Relaxed structures: R32 Ni3S2(10-11) on P42/mnm ZnSb2O6(100)

5 cells of Ni3S2(10-11) on 2 of ZnSb2O6(100), with [2-31-1] along [001]; the film is strained by +4.0% and +3.2% in the plane and −3.5% along its normal. The learned potential PET-MAD placed the film on the substrate, for up to three pairs of terminations. DFT then relaxed up to 6 Å on each side of the interface, with the rest of the substrate held and the rest of the film rigid, and the same atoms of each slab alone.

The interface (45 Ni, 96 O, 30 S, 32 Sb and 16 Zn atoms), relaxed in r2SCAN+rVV10:
219
Lattice="0 9.299 0 -9.3351 0 0 0 0 43.2" pbc="T T F"
O -6.393 2.947 6.695
O -1.725 2.947 6.695
O -6.387 6.352 6.696
O -1.719 6.352 6.696
O -6.223 0 6.857
O -1.555 0 6.857
Zn -6.763 4.65 7.534
Zn -2.095 4.65 7.534
Sb -6.948 1.566 7.844
Sb -2.281 1.566 7.844
Sb -6.947 7.731 7.844
Sb -2.28 7.731 7.844
O -8.048 0 8.559
O -3.381 0 8.559
O -8.093 3.003 8.638
O -3.426 3.003 8.638
O -8.093 6.295 8.636
O -3.425 6.295 8.636
O -5.669 1.577 9.309
O -1.002 1.577 9.309
O -5.625 4.65 9.262
O -0.957 4.65 9.262
O -5.67 7.724 9.309
O -1.003 7.724 9.309
Sb -4.685 3.098 10.143
Sb -0.017 3.098 10.143
Sb -4.685 6.203 10.143
Sb -0.017 6.203 10.143
Zn -9.304 0.002 10.197
Zn -4.637 0.002 10.197
O -8.449 4.651 11.015
O -3.781 4.651 11.015
O -8.39 1.612 11.065
O -3.723 1.612 11.065
O -8.39 7.689 11.065
O -3.722 7.689 11.065
O -6.107 0.001 11.621
O -1.44 0.001 11.621
O -6.064 3.051 11.577
O -1.397 3.051 11.577
O -6.064 6.248 11.578
O -1.396 6.248 11.578
Sb -7.001 1.559 12.495
Sb -2.334 1.559 12.495
Zn -7.001 4.65 12.495
Zn -2.334 4.65 12.495
Sb -7.001 7.74 12.495
Sb -2.334 7.74 12.495
O -7.886 0 13.38
O -3.218 0 13.38
O -7.931 3.04 13.425
O -3.264 3.04 13.425
O -7.931 6.259 13.425
O -3.264 6.259 13.425
O -5.598 1.609 13.899
O -0.93 1.609 13.899
O -5.552 4.65 13.944
O -0.885 4.65 13.944
O -5.598 7.689 13.899
O -0.93 7.689 13.899
Zn -4.668 0 14.829
Zn 0 0 14.829
Sb -4.668 3.091 14.829
Sb 0 3.091 14.829
Sb -4.668 6.208 14.829
Sb 0 6.208 14.829
O -8.45 4.65 15.713
O -3.783 4.65 15.713
O -8.405 1.609 15.759
O -3.737 1.609 15.759
O -8.405 7.689 15.759
O -3.737 7.689 15.759
O -6.071 3.04 16.233
O -1.404 3.04 16.233
O -6.071 6.259 16.233
O -1.404 6.259 16.233
O -6.117 0 16.278
O -1.449 0 16.278
Sb -7.001 1.559 17.163
Sb -2.334 1.559 17.163
Zn -7.001 4.65 17.163
Zn -2.334 4.65 17.163
Sb -7.001 7.74 17.163
Sb -2.334 7.74 17.163
O -7.886 0 18.047
O -3.218 0 18.047
O -7.931 3.04 18.093
O -3.264 3.04 18.093
O -7.931 6.259 18.093
O -3.264 6.259 18.093
O -5.598 1.609 18.566
O -0.93 1.609 18.566
O -5.552 4.65 18.612
O -0.885 4.65 18.612
O -5.598 7.689 18.566
O -0.93 7.689 18.566
Zn -4.668 0 19.496
Zn 0 0 19.496
Sb -4.668 3.091 19.496
Sb 0 3.091 19.496
Sb -4.668 6.208 19.496
Sb 0 6.208 19.496
O -8.393 1.619 20.422
O -3.745 1.603 20.409
O -8.455 4.651 20.402
O -3.779 4.657 20.388
O -8.444 7.687 20.428
O -3.71 7.676 20.421
O -6.051 3.04 20.929
O -1.406 3.066 20.922
O -6.117 6.232 20.858
O -6.16 9.28 20.87
O -1.411 0.051 20.966
O -1.354 6.248 20.957
Sb -6.967 1.531 21.823
Sb -2.394 1.604 21.836
Sb -7.021 7.725 21.774
Sb -2.268 7.772 21.805
Zn -6.997 4.628 21.876
Zn -2.332 4.653 21.886
O -3.232 9.275 22.644
O -7.917 9.266 22.66
O -7.946 2.959 22.778
O -3.336 3.079 22.758
O -7.948 6.295 22.842
O -3.19 6.329 22.774
O -5.606 7.723 23.091
O -1.018 1.63 23.246
O -5.629 1.477 23.262
O -5.63 4.747 23.335
O -0.975 7.717 23.387
O -0.877 4.633 23.486
Zn -0.053 0.029 23.946
Sb -4.672 6.25 24.027
Zn -4.58 9.279 24.108
Sb -9.299 2.998 24.207
Sb -9.239 6.157 24.332
Sb -4.621 2.971 24.355
O -3.335 1.414 24.884
O -3.643 4.929 25.042
O -8.192 4.311 25.122
O -8.698 1.405 25.212
O -4.566 7.687 25.334
O -7.353 8.536 25.69
Ni -2.67 1.333 26.629
S -1.184 3.044 26.69
Ni -7.593 3.389 26.708
Ni -0.248 6.775 26.804
Ni -5.714 8.441 26.773
S -6.164 5 26.936
Ni -3.915 5.019 26.918
S -2.467 6.779 26.948
S -8.346 8.488 26.927
Ni -0.09 1.135 27.01
S -4.717 1.068 27.178
Ni -5.37 3.11 27.824
Ni -1.637 4.9 27.787
Ni -7.266 6.695 27.882
Ni -3.51 8.584 27.86
S -1.681 0.378 28.523
S -7.326 2.195 28.553
Ni -9.18 3.441 28.625
Ni -7.206 9.112 28.64
S -9.144 5.735 28.722
S -3.499 4.006 28.792
Ni -1.592 7.293 28.832
S -5.345 7.626 28.798
Ni -3.563 1.694 28.883
Ni -5.346 5.411 28.881
Ni -1.95 1.188 30.632
Ni -7.644 3.05 30.612
S -0.615 2.994 30.697
Ni -3.849 4.943 30.713
Ni -0.095 6.778 30.663
S -8.085 8.625 30.675
Ni -5.767 8.655 30.674
S -4.407 1.139 30.785
S -6.271 4.855 30.776
S -2.481 6.758 30.752
Ni -9.015 1.182 31.662
Ni -5.281 3.042 31.662
Ni -1.547 4.902 31.662
Ni -7.148 6.761 31.662
Ni -3.414 8.621 31.662
S -1.536 0.218 32.577
S -7.138 2.078 32.577
S -3.404 3.937 32.577
S -9.005 5.797 32.577
S -5.271 7.657 32.577
Ni -3.41 1.666 32.658
Ni -9.011 3.526 32.658
Ni -5.277 5.386 32.658
Ni -1.543 7.245 32.658
Ni -7.144 9.105 32.658
Ni -1.885 1.166 34.503
Ni -7.486 3.026 34.503
Ni -3.752 4.886 34.503
Ni -0.018 6.746 34.503
Ni -5.619 8.605 34.503
S -4.291 1.166 34.611
S -0.557 3.026 34.611
S -6.158 4.886 34.611
S -2.424 6.745 34.611
S -8.025 8.605 34.611
Ni -8.97 1.218 35.582
Ni -5.236 3.078 35.582
Ni -1.502 4.938 35.582
Ni -7.103 6.798 35.582
Ni -3.369 8.658 35.582
Ni -3.233 1.824 36.39
Ni -8.834 3.684 36.39
Ni -5.1 5.544 36.39
Ni -1.366 7.404 36.39
Ni -6.967 9.263 36.39
S -1.567 0.297 36.512
S -7.168 2.157 36.512
S -3.434 4.016 36.512
S -9.036 5.876 36.512
S -5.301 7.736 36.512

The strained slab of R32 Ni3S2(10-11) alone (45 Ni and 30 S atoms), relaxed in r2SCAN+rVV10:
75
Lattice="0 9.299 0 -9.3351 0 0 0 0 23.04" pbc="T T F"
S -4.282 1.183 6.656
S -0.548 3.042 6.656
S -6.149 4.902 6.655
S -2.415 6.762 6.656
S -8.016 8.621 6.656
Ni -2.029 1.392 6.782
Ni -7.63 3.252 6.781
Ni -3.896 5.112 6.781
Ni -0.162 6.971 6.781
Ni -5.763 8.831 6.782
Ni -9.014 1.2 7.594
Ni -5.28 3.06 7.594
Ni -1.545 4.92 7.594
Ni -7.146 6.779 7.594
Ni -3.412 8.639 7.594
S -1.576 0.242 8.556
S -7.177 2.102 8.556
S -3.443 3.962 8.556
S -9.044 5.821 8.556
S -5.31 7.681 8.556
Ni -3.501 1.697 8.675
Ni -9.102 3.557 8.675
Ni -5.368 5.416 8.675
Ni -1.634 7.276 8.675
Ni -7.235 9.136 8.675
Ni -1.974 1.176 10.522
Ni -7.575 3.036 10.522
Ni -3.841 4.896 10.522
Ni -0.107 6.756 10.522
Ni -5.708 8.616 10.522
S -4.348 1.131 10.604
S -0.614 2.99 10.603
S -6.215 4.85 10.603
S -2.48 6.71 10.603
S -8.082 8.57 10.604
Ni -8.995 1.158 11.525
Ni -5.261 3.018 11.525
Ni -1.527 4.878 11.525
Ni -7.129 6.738 11.525
Ni -3.394 8.598 11.525
S -1.517 0.194 12.439
S -7.118 2.054 12.439
S -3.384 3.914 12.439
S -8.985 5.774 12.439
S -5.251 7.633 12.439
Ni -3.391 1.642 12.52
Ni -8.992 3.502 12.52
Ni -5.258 5.362 12.52
Ni -1.524 7.222 12.52
Ni -7.125 9.082 12.52
Ni -1.865 1.143 14.366
Ni -7.466 3.002 14.366
Ni -3.732 4.862 14.366
Ni -9.333 6.722 14.366
Ni -5.599 8.582 14.366
S -4.271 1.143 14.474
S -0.537 3.002 14.474
S -6.138 4.862 14.474
S -2.404 6.722 14.474
S -8.005 8.582 14.474
Ni -8.951 1.195 15.445
Ni -5.217 3.054 15.445
Ni -1.483 4.914 15.445
Ni -7.084 6.774 15.445
Ni -3.35 8.634 15.445
Ni -3.214 1.8 16.252
Ni -8.815 3.66 16.252
Ni -5.081 5.52 16.252
Ni -1.347 7.38 16.252
Ni -6.948 9.24 16.252
S -1.548 0.273 16.375
S -7.149 2.133 16.375
S -3.415 3.993 16.375
S -9.016 5.853 16.375
S -5.282 7.712 16.375
